Relaxed point defects in KInCr2O8 (R-3)

Each is one defect in a periodic cell, named by the atoms that it adds and removes. Nearby atoms may have rearranged, and its site needn't be the most stable one. Unless it was free, the lattice is the bulk crystal's, which may come from another functional.

One O vacancy (Cr8In4K4O31, charge +2), loosely relaxed in r2SCAN:
47
Lattice="-5.1742 -2.9873 7.4141 0 5.9746 7.4141 -5.1742 2.9873 -7.4141" pbc="T T T"
In -2.784 1.521 -3.642
In -5.157 6.004 -3.62
O -6.014 1.667 -2.352
O -5.925 4.405 -2.417
O -3.617 2.959 -2.327
Cr -5.207 3.031 -1.842
O -5.243 3.071 -0.247
K -10.235 0.048 -0.02
K -2.594 4.423 -0.016
O -5.14 6.021 0.269
O -7.606 1.378 0.506
O -2.749 1.467 0.504
Cr -5.149 6.007 1.858
Cr -2.636 1.409 2.092
Cr -7.61 1.519 2.094
O -4.343 4.646 2.381
O -6.731 5.984 2.378
O -4.381 7.383 2.401
O -1.879 0.025 2.518
O -6.781 2.867 2.504
O -9.192 1.634 2.556
O -1.753 2.727 2.557
O -6.807 0.159 2.794
O -4.223 1.391 2.778
In -5.046 3.206 3.752
In -7.628 7.303 3.755
Cr -5.148 0.032 4.24
O -6.044 -1.168 4.883
O -3.663 -0.149 4.879
O -5.73 1.402 4.897
O -8.563 3.147 4.998
O -6.151 4.45 5.039
O -0.977 4.474 5.015
O -3.385 3.195 5.066
O -8.47 5.871 5.07
O -3.31 5.915 5.06
Cr -7.731 4.462 5.56
Cr -2.534 4.535 5.571
O -7.74 4.419 7.155
O -2.499 4.537 7.166
K -5.155 5.997 7.336
K -2.651 1.585 7.408
O -5.131 3.198 7.923
Cr -5.223 3.129 9.513
O -6.797 3.163 9.95
O -4.518 1.706 9.971
O -4.434 4.506 10.193

One O vacancy (Cr8In4K4O31, charge +1, atomic moments summing to 0.9 μB), loosely relaxed in r2SCAN:
47
Lattice="-5.1742 -2.9873 7.4141 0 5.9746 7.4141 -5.1742 2.9873 -7.4141" pbc="T T T"
In -2.713 1.512 -3.625
In -5.156 6.001 -3.617
O -5.926 4.404 -2.411
O -5.995 1.66 -2.346
O -3.621 2.966 -2.344
Cr -5.199 3.028 -1.843
O -5.222 3.065 -0.245
K -5.155 0.022 -0.033
O -5.142 6.008 0.31
O -7.637 1.391 0.478
O -2.727 1.492 0.479
Cr -5.15 6.007 1.903
Cr -2.608 1.437 2.072
Cr -7.648 1.531 2.069
O -4.382 4.63 2.438
O -6.731 6.031 2.425
O -4.345 7.363 2.438
O -1.846 0.049 2.497
O -9.234 1.638 2.534
O -1.729 2.761 2.54
O -6.82 2.885 2.484
O -6.851 0.188 2.758
O -4.174 1.414 2.753
In -5.093 3.146 3.782
In -7.659 7.376 3.783
Cr -5.151 0.026 4.247
O -6.082 -1.186 4.921
O -3.641 -0.181 4.929
O -5.722 1.436 4.934
O -8.566 3.144 5.012
O -0.975 4.473 5.019
O -3.377 3.201 5.057
O -6.155 4.458 5.058
O -8.471 5.861 5.059
O -3.318 5.909 5.066
Cr -7.736 4.466 5.568
Cr -2.536 4.534 5.571
O -7.751 4.439 7.166
O -2.506 4.53 7.169
K -5.089 -2.88 7.341
K -7.715 1.428 7.353
K -2.669 1.543 7.352
O -5.109 3.164 7.895
Cr -5.213 3.091 9.488
O -6.795 3.126 9.913
O -4.505 1.669 9.957
O -4.44 4.456 10.163

One In vacancy (Cr8In3K4O32, charge -3), relaxed in r2SCAN:
47
Lattice="-5.1742 -2.9873 7.4141 0 5.9746 7.4141 -5.1742 2.9873 -7.4141" pbc="T T T"
In -5.174 5.969 -3.713
O -6.025 1.663 -2.409
O -3.611 2.907 -2.403
O -5.896 4.374 -2.417
Cr -5.179 2.983 -1.891
O -5.183 2.988 -0.287
K -2.594 4.482 -0.004
O -7.794 1.403 0.289
O -2.516 1.506 0.296
O -5.213 6.027 0.293
Cr -7.797 1.489 1.907
Cr -2.576 1.467 1.914
Cr -5.155 5.998 1.912
O -4.109 1.46 2.34
O -7.044 2.828 2.321
O -4.386 4.675 2.346
O -1.832 0.056 2.447
O -9.392 1.548 2.439
O -4.303 7.349 2.442
O -7.033 0.112 2.509
O -1.753 2.817 2.501
O -6.737 6.041 2.493
O -3.614 -0.072 4.913
O -8.593 3.15 4.899
O -3.312 5.858 4.901
O -6.046 -1.38 4.972
O -0.958 4.413 4.965
O -8.515 5.91 4.953
O -5.964 1.294 5.07
O -3.315 3.142 5.074
O -6.236 4.507 5.053
Cr -5.193 -0.029 5.5
Cr -7.769 4.499 5.483
Cr -2.554 4.475 5.494
O -5.129 -0.058 7.119
O -7.824 4.461 7.102
O -2.558 4.554 7.113
K -2.587 1.497 7.407
K -5.173 5.969 7.407
O -5.173 2.978 7.692
Cr -5.175 2.984 9.296
O -4.454 1.594 9.823
O -6.741 3.061 9.813
O -4.328 4.306 9.811
In -7.76 4.48 11.119
In -2.59 4.479 11.115
K -5.173 2.982 14.821

One In vacancy (Cr8In3K4O32, charge -2, atomic moments summing to 0.8 μB), relaxed in r2SCAN:
47
Lattice="-5.1742 -2.9873 7.4141 0 5.9746 7.4141 -5.1742 2.9873 -7.4141" pbc="T T T"
O -6.049 1.678 -2.398
O -3.609 2.875 -2.39
O -5.867 4.392 -2.4
Cr -5.177 2.983 -1.88
O -5.182 2.984 -0.277
K -7.759 4.481 -0.001
K -2.588 4.477 -0.006
O -7.793 1.336 0.308
O -2.463 1.546 0.311
O -5.264 6.061 0.3
Cr -7.805 1.488 1.927
Cr -2.579 1.468 1.931
Cr -5.151 6.006 1.921
O -4.127 1.438 2.307
O -7.056 2.847 2.293
O -4.36 4.68 2.312
O -9.395 1.543 2.447
O -4.307 7.358 2.443
O -1.829 0.066 2.454
O -6.717 6.012 2.538
O -7.016 0.147 2.566
O -1.802 2.822 2.562
In -0.004 2.985 3.702
In -2.588 7.462 3.705
O -8.55 3.149 4.84
O -3.336 5.823 4.847
O -3.631 -0.045 4.857
O -8.52 5.905 4.946
O -6.039 -1.393 4.961
O -0.957 4.425 4.96
O -5.987 1.284 5.098
O -3.296 3.121 5.11
O -6.224 4.53 5.093
Cr -5.193 -0.043 5.482
Cr -7.772 4.503 5.471
Cr -2.548 4.478 5.481
O -5.072 -0.101 7.102
O -7.887 4.427 7.092
O -2.558 4.622 7.1
K -5.175 5.973 7.408
K -0.003 5.968 7.412
O -5.171 2.983 7.68
Cr -5.174 2.985 9.283
O -4.483 1.577 9.804
O -6.741 3.093 9.795
O -4.301 4.29 9.799
In -2.585 4.477 11.112

One interstitial O atom (Cr8In4K4O33, charge -2), loosely relaxed in r2SCAN:
49
Lattice="-5.1742 -2.9873 7.4141 0 5.9746 7.4141 -5.1742 2.9873 -7.4141" pbc="T T T"
In -2.594 1.486 -3.671
O -6.005 1.647 -2.588
O -3.57 2.93 -2.411
O -5.844 4.341 -2.354
Cr -5.16 2.921 -1.93
O -5.207 2.817 -0.33
O -2.679 1.261 0.068
O -5.028 5.93 0.249
O -7.821 1.618 0.429
Cr -2.544 1.458 1.647
O -1.594 2.787 1.855
Cr -5.116 5.979 1.85
Cr -7.754 1.572 2.039
O -1.795 0.119 2.313
O -4.064 1.645 2.276
O -6.72 6.059 2.281
O -4.398 4.622 2.432
O -4.309 7.32 2.388
O -7.143 0.077 2.468
O -6.705 2.734 2.536
O -9.289 1.783 2.624
In -0.42 3.088 3.735
In -4.777 3.008 3.821
O -2.543 3.079 4.292
O -6.415 4.398 4.606
O -3.518 -0.022 4.801
O -8.54 6.009 4.829
O -5.936 -1.293 4.877
O -5.813 1.404 4.894
O -8.844 3.271 4.914
O -1.007 4.72 4.96
O -3.28 6.031 5.069
Cr -7.878 4.547 5.297
Cr -5.072 0.013 5.386
Cr -2.633 4.52 5.536
O -4.195 3.74 5.689
O -7.71 4.558 6.909
O -5.022 -0.006 6.987
O -2.294 4.433 7.12
K -7.744 1.584 7.199
K -2.573 1.575 7.312
K -5.244 5.846 7.272
O -5.323 2.817 7.734
Cr -5.23 2.962 9.32
O -4.31 4.311 9.688
O -4.528 1.597 9.902
O -6.788 3.087 9.863
In -2.558 4.504 10.939
K -5.113 2.971 14.671

One interstitial O atom (Cr8In4K4O33, charge -1, atomic moments summing to 0.9 μB), relaxed in r2SCAN:
49
Lattice="-5.1742 -2.9873 7.4141 0 5.9746 7.4141 -5.1742 2.9873 -7.4141" pbc="T T T"
In -2.613 1.496 -3.693
O -6.038 1.672 -2.536
O -3.601 2.907 -2.424
O -5.873 4.384 -2.435
Cr -5.189 2.969 -1.945
O -5.224 2.925 -0.344
O -2.637 1.319 0.097
O -5.086 6.01 0.25
O -7.785 1.57 0.384
Cr -2.531 1.464 1.685
Cr -5.151 6.014 1.851
Cr -7.727 1.544 1.992
O -1.547 2.766 1.969
O -1.833 0.094 2.32
O -4.063 1.661 2.28
O -6.744 6.081 2.314
O -4.436 4.632 2.388
O -4.326 7.339 2.414
O -7.082 0.081 2.451
O -6.749 2.776 2.483
O -9.27 1.705 2.563
In -4.923 3.023 3.74
In -0.221 3.06 3.691
O -2.633 3.203 4.167
O -6.291 4.453 4.724
O -3.57 -0.032 4.835
O -5.994 -1.301 4.891
O -5.875 1.402 4.853
O -8.712 3.231 4.895
O -8.521 5.963 4.853
O -0.926 4.602 4.977
O -3.297 5.907 5.014
Cr -7.809 4.536 5.339
Cr -5.137 0.026 5.384
Cr -2.557 4.49 5.485
O -3.992 3.361 5.649
O -7.717 4.546 6.948
O -5.115 0.036 6.986
O -2.368 4.466 7.088
K -7.763 1.561 7.265
K -5.226 5.906 7.323
K -10.26 6.01 7.291
K -2.617 1.521 7.401
O -5.335 2.945 7.731
Cr -5.237 2.996 9.324
O -4.342 4.335 9.746
O -4.498 1.614 9.838
O -6.791 3.067 9.892
In -2.586 4.506 10.989

One interstitial K atom (Cr8In4K5O32, charge +1), loosely relaxed in r2SCAN:
49
Lattice="-5.1742 -2.9873 7.4141 0 5.9746 7.4141 -5.1742 2.9873 -7.4141" pbc="T T T"
K -5.147 2.958 -7.169
O -5.092 3.869 -3.836
In -2.682 1.467 -3.462
O -6.152 1.676 -2.538
Cr -5.272 3.072 -2.432
O -3.739 2.641 -1.912
O -5.984 4.082 -1.416
O -6.949 1.36 0.436
O -2.808 1.473 0.423
K -4.926 3.08 0.633
O -5.066 5.819 0.569
O -9.068 2.123 1.771
Cr -7.523 1.583 1.923
Cr -2.649 1.439 2.021
Cr -5.203 5.939 2.16
O -2.026 -0.023 2.426
O -1.703 2.736 2.444
O -6.819 6.02 2.526
O -6.686 2.843 2.601
O -4.149 1.613 2.693
O -4.383 7.282 2.665
O -7.382 0.209 2.808
O -4.494 4.583 2.8
In -10.196 3.008 3.445
In -5.141 2.973 4.07
O -8.623 3.111 4.902
O -0.913 4.15 4.919
O -8.607 5.846 5.022
O -6.069 -1.428 5.086
O -3.67 -0.149 5.11
O -5.981 1.311 5.073
O -3.178 5.682 5.053
O -3.384 2.998 5.229
O -6.266 4.417 5.155
Cr -7.883 4.455 5.543
Cr -5.247 -0.084 5.596
Cr -2.414 4.309 5.573
O -7.995 4.401 7.136
O -5.306 -0.039 7.193
O -2.294 4.397 7.167
K -4.949 5.733 7.16
K -7.533 1.662 7.368
K -2.936 1.572 7.604
O -5.29 3.13 7.799
Cr -5.296 3.162 9.409
O -4.464 1.83 9.927
O -6.855 3.142 9.934
O -4.499 4.519 9.912
In -2.753 4.418 11.159

One interstitial K atom (Cr8In4K5O32, charge +2, atomic moments summing to 0.9 μB), loosely relaxed in r2SCAN:
49
Lattice="-5.1742 -2.9873 7.4141 0 5.9746 7.4141 -5.1742 2.9873 -7.4141" pbc="T T T"
O -5.148 3.907 -3.966
O -6.111 1.742 -2.535
Cr -5.218 3.123 -2.515
O -3.666 2.748 -2.041
O -5.889 4.169 -1.514
K -5.197 8.874 0.196
O -7.065 1.383 0.417
O -2.838 1.523 0.412
K -4.986 3.1 0.592
O -5.04 5.847 0.585
Cr -7.54 1.524 1.945
O -9.182 1.948 1.852
Cr -2.693 1.473 2.013
Cr -5.17 5.947 2.179
O -2.064 0.014 2.423
O -1.762 2.773 2.467
O -6.787 6.031 2.538
O -6.748 2.792 2.609
O -4.205 1.624 2.664
O -4.34 7.278 2.713
O -7.311 0.149 2.775
O -4.496 4.562 2.791
In -2.608 7.355 3.962
In -5.136 2.973 4.083
O -8.643 3.105 4.856
O -0.933 4.237 5.006
O -8.588 5.847 5
O -6.032 -1.421 5.137
O -3.624 -0.146 5.111
O -5.93 1.302 5.122
O -3.227 5.711 5.131
O -3.372 3.009 5.233
O -6.267 4.397 5.151
Cr -7.891 4.441 5.516
Cr -5.185 -0.088 5.637
Cr -2.452 4.334 5.636
O -8.018 4.388 7.107
O -5.182 -0.053 7.246
O -2.358 4.381 7.231
K -5.008 5.725 7.203
K -7.535 1.644 7.392
K -2.861 1.616 7.592
O -5.281 3.103 7.781
Cr -5.272 3.112 9.387
O -4.435 1.764 9.877
O -6.828 3.078 9.936
O -4.486 4.469 9.907
In -5.134 0.101 10.937
In -2.729 4.417 11.146

One interstitial Cr atom (Cr9In4K4O32, charge +6), loosely relaxed in r2SCAN:
49
Lattice="-5.1742 -2.9873 7.4141 0 5.9746 7.4141 -5.1742 2.9873 -7.4141" pbc="T T T"
O -3.739 2.668 -2.563
O -5.702 4.439 -2.535
O -6.264 1.874 -2.378
Cr -5.198 3.015 -1.978
O -5.004 3.095 -0.166
K -5.179 8.779 -0.092
O -2.305 1.485 0.196
O -5.408 5.985 0.298
O -6.83 1.908 0.828
Cr -5.334 2.777 1.508
Cr -2.356 1.537 1.77
Cr -5.451 5.973 1.879
O -4.177 1.71 1.969
O -4.88 4.259 2.128
Cr -7.476 1.424 2.347
O -1.515 2.823 2.291
O -1.862 0.138 2.417
O -6.983 6.171 2.364
O -9.039 1.723 2.473
O -4.418 7.055 2.488
O -7.145 -0.118 2.568
O -6.366 2.508 3.084
In -2.864 -1.397 3.628
In -2.596 7.091 3.719
O -3.907 0.023 4.756
O -3.34 2.916 4.809
O -8.547 3.277 4.944
O -1.006 4.427 4.912
O -6.227 4.683 4.9
O -3.457 5.621 4.901
O -8.643 6.014 4.926
O -6.096 -1.63 4.99
In -5.349 2.85 5.185
O -6.348 1.064 5.293
Cr -2.572 4.304 5.404
Cr -5.347 -0.275 5.542
Cr -7.823 4.691 5.454
O -2.627 4.279 6.991
O -7.789 4.676 7.047
O -5.024 -0.4 7.096
K -2.827 1.377 7.19
K -5.022 5.82 7.183
K -7.89 1.786 7.414
O -5.247 2.942 7.406
Cr -5.199 2.99 9.065
O -4.382 1.679 9.636
O -4.442 4.358 9.572
O -6.738 2.963 9.656
In -5.044 0.229 11.067

One interstitial In atom (Cr8In5K4O32, charge +3), loosely relaxed in r2SCAN:
49
Lattice="-5.1742 -2.9873 7.4141 0 5.9746 7.4141 -5.1742 2.9873 -7.4141" pbc="T T T"
O -5.841 4.266 -3.144
O -3.641 2.814 -2.561
O -6.093 1.706 -2.517
Cr -5.223 3.062 -2.251
O -5.368 3.59 -0.667
K -5.119 8.89 0.043
O -3.251 1.71 0.403
O -5.166 5.975 0.419
O -6.938 1.545 0.496
In -5.156 2.693 1.107
Cr -7.534 1.384 2.048
Cr -2.69 1.523 1.957
Cr -5.237 5.902 1.997
O -1.996 0.078 2.213
O -9.144 1.58 2.161
O -1.685 2.766 2.268
O -4.687 4.297 2.416
O -6.81 6.093 2.434
O -7.025 -0.05 2.606
O -4.295 7.086 2.607
O -4.148 1.631 2.805
O -6.758 2.645 2.813
In -2.507 7.252 3.797
In -5.125 2.989 4.26
O -8.604 3.16 4.895
O -0.887 4.325 4.872
O -8.604 5.892 4.914
O -3.631 -0.13 4.989
O -6.246 4.541 5.016
O -3.268 5.678 4.972
O -6.034 -1.459 5.101
O -3.253 2.988 5.144
O -5.937 1.282 5.186
Cr -2.399 4.372 5.519
Cr -7.859 4.533 5.464
Cr -5.173 -0.136 5.607
O -7.911 4.522 7.062
O -2.311 4.471 7.108
K -5.051 5.592 7.142
O -5.078 -0.184 7.2
K -7.693 1.677 7.266
K -2.79 1.531 7.375
O -5.229 2.982 7.637
Cr -5.177 2.99 9.242
O -4.321 1.642 9.714
O -4.403 4.364 9.746
O -6.724 2.941 9.819
In -5.031 0.078 10.89
In -2.716 4.478 11.066

One interstitial In atom (Cr8In5K4O32, charge +1), loosely relaxed in r2SCAN:
49
Lattice="-5.1742 -2.9873 7.4141 0 5.9746 7.4141 -5.1742 2.9873 -7.4141" pbc="T T T"
O -5.937 4.26 -3.215
O -6.12 1.709 -2.466
O -3.656 2.901 -2.541
Cr -5.268 3.108 -2.266
O -5.444 3.694 -0.729
K -5.102 8.882 0.107
O -3.24 1.747 0.406
O -5.085 6.013 0.425
O -6.999 1.473 0.49
In -5.154 2.635 1.044
Cr -2.573 1.541 1.947
Cr -5.219 5.911 2.009
Cr -7.571 1.301 2.051
O -1.972 0.005 2.151
O -9.192 1.582 2.189
O -1.604 2.865 2.176
O -4.625 4.362 2.425
O -6.819 6.026 2.422
O -7 -0.146 2.578
O -6.705 2.596 2.728
O -4.348 7.15 2.658
O -4.056 1.684 2.777
In -2.574 7.306 3.838
In -5.121 2.939 4.145
O -8.623 3.174 4.873
O -0.91 4.275 4.884
O -8.546 5.901 4.871
O -3.65 -0.158 4.955
O -6.222 4.479 5.012
O -3.258 5.688 5.014
O -6.065 -1.462 5.139
O -5.924 1.279 5.208
O -3.308 2.997 5.192
Cr -7.84 4.526 5.434
Cr -2.414 4.357 5.543
Cr -5.169 -0.148 5.607
O -7.906 4.525 7.034
O -2.306 4.443 7.133
O -5.029 -0.19 7.199
K -5.062 5.606 7.173
K -7.709 1.634 7.301
K -2.804 1.514 7.451
O -5.276 2.992 7.688
Cr -5.202 3.011 9.297
O -4.317 1.686 9.762
O -4.418 4.38 9.781
O -6.733 2.944 9.906
In -5.046 0.045 10.843
In -2.642 4.516 11.006

One interstitial In atom (Cr8In5K4O32, charge +2, atomic moments summing to 0.9 μB), relaxed in r2SCAN:
49
Lattice="-5.1742 -2.9873 7.4141 0 5.9746 7.4141 -5.1742 2.9873 -7.4141" pbc="T T T"
O -5.869 4.281 -3.113
O -6.097 1.707 -2.496
O -3.658 2.841 -2.515
Cr -5.248 3.074 -2.225
O -5.437 3.61 -0.653
K -5.122 8.891 0.062
O -3.249 1.733 0.409
O -5.167 6.029 0.382
O -6.992 1.497 0.47
In -5.088 2.607 1.085
Cr -7.553 1.381 2.024
Cr -2.575 1.535 1.984
Cr -5.23 5.906 1.961
O -1.967 0.015 2.226
O -9.164 1.597 2.16
O -1.633 2.87 2.25
O -4.654 4.335 2.355
O -6.807 6.043 2.418
O -7.05 -0.052 2.609
O -4.317 7.11 2.599
O -6.748 2.654 2.749
O -4.139 1.667 2.771
In -2.554 7.28 3.809
In -5.099 2.937 4.187
O -8.611 3.164 4.876
O -0.891 4.316 4.916
O -8.528 5.896 4.89
O -3.639 -0.153 4.973
O -6.206 4.472 5.023
O -3.27 5.684 4.978
O -6.049 -1.467 5.09
O -5.938 1.27 5.192
O -3.267 2.994 5.182
Cr -7.828 4.514 5.446
Cr -2.41 4.377 5.541
Cr -5.174 -0.151 5.595
O -7.898 4.507 7.044
O -2.338 4.484 7.131
O -5.068 -0.204 7.189
K -5.031 5.596 7.157
K -7.683 1.616 7.309
K -2.81 1.525 7.429
O -5.251 2.977 7.664
Cr -5.205 3.004 9.271
O -4.33 1.674 9.754
O -6.751 2.959 9.847
O -4.433 4.378 9.76
In -5.056 0.08 10.882
In -2.686 4.498 11.011

O in place of one K atom (Cr8In4K3O33, charge +1), loosely relaxed in r2SCAN:
48
Lattice="-5.1742 -2.9873 7.4141 0 5.9746 7.4141 -5.1742 2.9873 -7.4141" pbc="T T T"
O -6.066 1.614 -2.545
O -3.642 2.848 -2.457
O -5.942 4.333 -2.387
Cr -5.228 2.902 -1.943
O -5.268 2.813 -0.342
K -2.669 4.43 0.003
O -5.099 5.873 0.194
O -8.217 1.736 0.286
O -2.6 1.551 0.36
Cr -5.16 5.933 1.783
Cr -7.874 1.499 2.034
Cr -2.544 1.477 1.951
O -6.756 5.91 2.246
O -7.166 0.066 2.336
O -4.394 7.289 2.343
O -1.876 0.045 2.422
O -4.395 4.573 2.368
O -4.121 1.568 2.516
O -6.885 2.705 2.473
O -1.652 2.763 2.505
O -9.288 1.567 2.769
In -7.707 7.317 3.506
In -2.742 7.376 3.647
In -5.037 3.052 3.7
In -0.093 3.063 3.947
O -6.038 -1.291 4.759
O -3.599 -0.179 4.811
O -6.163 4.319 4.933
O -8.407 5.854 4.875
O -5.761 1.339 5.006
O -3.367 3.181 5.008
O -3.382 5.909 5.039
O -8.629 3.146 5.079
O -1.025 4.528 5.119
Cr -5.115 -0.104 5.346
Cr -7.726 4.483 5.494
Cr -2.608 4.547 5.591
O -5.027 -0.201 7.137
O -7.65 4.589 7.082
O -2.699 4.496 7.18
K -2.535 1.654 7.333
O -4.43 -1.508 7.359
K -5.106 5.909 7.458
O -5.228 2.769 7.746
Cr -5.229 2.879 9.345
O -4.346 4.218 9.781
O -4.518 1.511 9.947
O -6.801 3.027 9.859

O in place of one K atom (Cr8In4K3O33, charge -1), loosely relaxed in r2SCAN:
48
Lattice="-5.1742 -2.9873 7.4141 0 5.9746 7.4141 -5.1742 2.9873 -7.4141" pbc="T T T"
O -6.029 1.714 -2.482
O -3.595 2.925 -2.494
O -5.87 4.437 -2.48
Cr -5.16 3.026 -1.971
O -5.152 3.022 -0.367
K -5.307 0.102 0.007
K -7.715 4.452 0.035
O -2.743 1.487 0.305
O -7.644 1.6 0.369
O -5.091 5.816 0.395
Cr -2.601 1.491 1.894
Cr -7.715 1.499 1.963
Cr -5.149 5.944 1.983
O -1.7 2.812 2.337
O -7.026 0.068 2.445
O -1.895 0.093 2.423
O -6.745 6.06 2.436
O -9.288 1.598 2.454
O -4.133 1.6 2.532
O -4.286 7.257 2.49
O -6.855 2.781 2.57
O -4.444 4.572 2.599
In -2.6 -1.477 3.672
In -5.112 2.981 3.837
O -1.011 4.677 4.512
O -8.436 5.91 4.935
O -6.033 -1.301 4.971
O -3.576 -0.099 5.013
O -5.848 1.396 5.05
O -8.678 3.2 4.991
O -6.204 4.378 5.028
O -3.319 3.216 5.065
O -3.323 5.96 5.104
Cr -5.148 -0.032 5.545
Cr -7.793 4.506 5.513
Cr -2.655 4.588 5.743
O -0.916 4.584 5.98
O -5.158 -0.019 7.139
O -7.785 4.518 7.107
O -3.008 4.54 7.297
K -7.764 1.487 7.393
O -5.178 3.042 7.67
Cr -5.19 3.001 9.27
O -4.443 1.595 9.731
O -6.78 3.065 9.745
O -4.366 4.311 9.86
In -5.163 0.019 11.042
In -7.721 4.441 11.121

O in place of one Cr atom (Cr7In4K4O33, charge +2), loosely relaxed in r2SCAN:
48
Lattice="-5.1742 -2.9873 7.4141 0 5.9746 7.4141 -5.1742 2.9873 -7.4141" pbc="T T T"
O -6.332 4.182 -3.075
O -5.628 1.544 -2.605
O -3.73 2.914 -2.458
O -5.008 2.64 -2.038
O -5.298 2.983 -0.803
O -7.692 1.43 0.343
O -5.35 5.879 0.342
O -2.441 1.038 0.62
Cr -7.737 1.474 1.943
Cr -5.214 6.003 1.929
Cr -2.541 1.6 2.092
O -1.736 2.997 2.246
O -4.217 7.285 2.259
O -9.338 1.575 2.416
O -6.89 2.808 2.441
O -7.043 0.094 2.529
O -4.12 1.702 2.478
O -4.535 4.609 2.498
O -6.723 6.272 2.585
O -1.612 0.495 3.23
In -10.25 3.052 3.615
In -5.245 3.052 3.789
In -2.7 -1.54 3.876
O -0.985 4.285 4.922
O -6.153 -1.282 4.983
O -5.933 1.431 5.011
O -8.616 3.12 4.986
O -3.455 3.141 4.953
O -6.219 4.468 5.042
O -3.244 5.866 4.95
O -3.665 -0.116 5.052
O -8.547 5.866 5.102
Cr -5.269 0.008 5.526
Cr -2.554 4.437 5.458
Cr -7.794 4.451 5.554
O -5.308 -0.012 7.123
O -7.788 4.39 7.147
O -2.535 4.435 7.052
K -2.649 1.418 7.34
K -7.805 1.597 7.402
K -5.125 5.89 7.444
K -10.254 5.952 7.364
O -5.056 3.037 7.702
Cr -5.065 3.019 9.297
O -4.314 1.631 9.812
O -6.647 3.015 9.788
O -4.266 4.381 9.852
In -7.742 4.357 11.003

O in place of one Cr atom (Cr7In4K4O33, charge -2), loosely relaxed in r2SCAN:
48
Lattice="-5.1742 -2.9873 7.4141 0 5.9746 7.4141 -5.1742 2.9873 -7.4141" pbc="T T T"
In -7.573 1.57 -3.58
In -2.704 1.659 -3.568
In -5.217 5.714 -3.556
O -3.301 3.208 -2.465
O -5.947 1.381 -2.361
O -6.29 4.404 -2.443
O -5.234 2.937 -1.829
O -5.231 2.953 -0.563
K -2.652 4.42 -0.167
O -7.773 1.518 0.238
O -5.185 5.982 0.248
O -2.59 1.504 0.251
Cr -7.76 1.518 1.844
Cr -2.603 1.48 1.857
Cr -5.153 5.974 1.857
O -7.024 0.138 2.337
O -1.885 0.07 2.345
O -9.336 1.577 2.351
O -4.189 1.563 2.364
O -1.756 2.778 2.394
O -6.9 2.856 2.361
O -4.434 4.556 2.363
O -6.701 6.054 2.409
O -4.295 7.29 2.362
In -5.18 2.988 3.639
O -5.848 1.409 4.913
O -3.485 3.181 4.923
O -6.193 4.365 4.935
O -5.957 -1.315 5.032
O -3.573 -0.06 5.01
O -8.625 3.155 5.004
O -1.047 4.372 5.03
O -8.467 5.857 5.014
O -3.295 5.889 4.993
Cr -5.142 0.027 5.514
Cr -7.752 4.462 5.506
Cr -2.616 4.477 5.503
O -5.155 0.08 7.121
O -7.718 4.451 7.114
O -2.659 4.454 7.112
K -2.535 1.489 7.297
K -5.189 5.997 7.326
O -5.184 2.963 7.929
Cr -5.179 2.973 9.54
O -4.181 4.198 10.037
O -4.631 1.51 10.073
O -6.727 3.243 10.054
K -5.175 2.992 14.794

O in place of one Cr atom (Cr7In4K4O33, charge +1, atomic moments summing to 0.9 μB), loosely relaxed in r2SCAN:
48
Lattice="-5.1742 -2.9873 7.4141 0 5.9746 7.4141 -5.1742 2.9873 -7.4141" pbc="T T T"
In -7.726 1.505 -3.5
O -5.677 1.454 -2.478
O -3.708 2.848 -2.33
O -5.06 2.648 -1.938
O -5.264 2.874 -0.645
K -2.661 4.554 -0.069
O -7.665 1.37 0.309
O -5.299 5.901 0.335
O -2.493 1.042 0.556
Cr -7.73 1.469 1.907
Cr -5.193 6.008 1.929
Cr -2.557 1.611 2.032
O -1.767 3.034 2.124
O -9.327 1.598 2.338
O -4.231 7.305 2.298
O -6.88 2.817 2.385
O -4.134 1.689 2.467
O -4.511 4.612 2.494
O -7.057 0.108 2.556
O -6.716 6.237 2.551
O -1.57 0.507 3.07
In -2.625 7.413 3.692
In -5.243 3.033 3.752
O -1.26 1.294 4.22
O -8.65 3.134 4.927
O -1 4.266 4.924
O -6.107 -1.285 5.009
O -5.916 1.419 4.995
O -3.485 3.145 4.961
O -6.233 4.427 5.008
O -3.239 5.85 4.987
O -3.629 -0.1 5.066
O -8.516 5.88 5.07
Cr -5.229 0.013 5.535
Cr -7.81 4.442 5.513
Cr -2.56 4.417 5.474
O -5.269 0.016 7.133
O -7.812 4.365 7.109
O -2.526 4.394 7.07
K -2.62 1.426 7.36
K -5.124 5.899 7.406
K -10.263 5.956 7.351
O -5.078 3.09 7.763
Cr -5.068 3.058 9.362
O -4.375 1.625 9.838
O -6.639 3.12 9.876
O -4.192 4.366 9.921
In -5.151 0.012 10.992

O in place of one Cr atom (Cr7In4K4O33, charge -1, atomic moments summing to 0.8 μB), loosely relaxed in r2SCAN:
48
Lattice="-5.1742 -2.9873 7.4141 0 5.9746 7.4141 -5.1742 2.9873 -7.4141" pbc="T T T"
In -7.648 1.608 -3.603
In -5.161 5.71 -3.578
O -3.211 3.275 -2.574
O -6.203 4.153 -2.52
O -5.892 1.697 -2.402
O -5.321 3.015 -1.923
O -5.368 3.057 -0.587
K -5.151 0.075 -0.086
K -2.713 4.454 -0.118
O -7.775 1.488 0.237
O -2.578 1.595 0.278
O -5.257 6.012 0.341
Cr -7.756 1.489 1.837
Cr -2.604 1.486 1.878
Cr -5.161 5.984 1.943
O -1.919 0.039 2.294
O -7.005 0.108 2.332
O -9.333 1.546 2.348
O -4.185 1.566 2.385
O -6.906 2.827 2.357
O -4.45 4.553 2.405
O -4.266 7.287 2.418
O -1.731 2.728 2.519
O -6.685 6.079 2.57
In -5.206 2.973 3.656
In -7.784 -1.384 3.777
O -5.92 1.379 4.901
O -3.506 3.151 4.944
O -5.961 -1.351 5.013
O -3.604 -0.026 5.009
O -8.619 3.193 5.016
O -1.034 4.248 5.021
O -6.167 4.379 4.971
O -8.398 5.924 5.027
O -3.248 5.872 4.952
Cr -5.18 0.017 5.504
Cr -2.61 4.442 5.48
Cr -7.731 4.496 5.517
O -5.205 0.065 7.106
O -7.708 4.487 7.12
O -2.655 4.456 7.084
K -2.591 1.484 7.364
K -0.016 5.964 7.397
O -5.15 2.914 7.893
Cr -5.162 2.934 9.5
O -6.728 3.151 9.993
O -4.216 4.201 10.002
O -4.572 1.49 10.05
